Relaxed crystal structures

GeSe (Cmcm), relaxed in r2SCAN+rVV10:
{"group": "Cmcm", "cell": {"a": 4.004, "b": 11.299, "c": 4.017}, "sites": [["Ge", "4c", 0, 0.1398, 0.25], ["Se", "4c", 0, 0.3602, 0.25]]}

GeS (Cmcm), relaxed in r2SCAN+rVV10:
{"group": "Cmcm", "cell": {"a": 3.854, "b": 10.839, "c": 3.841}, "sites": [["Ge", "4c", 0, 0.1351, 0.25], ["S", "4c", 0, 0.3523, 0.25]]}
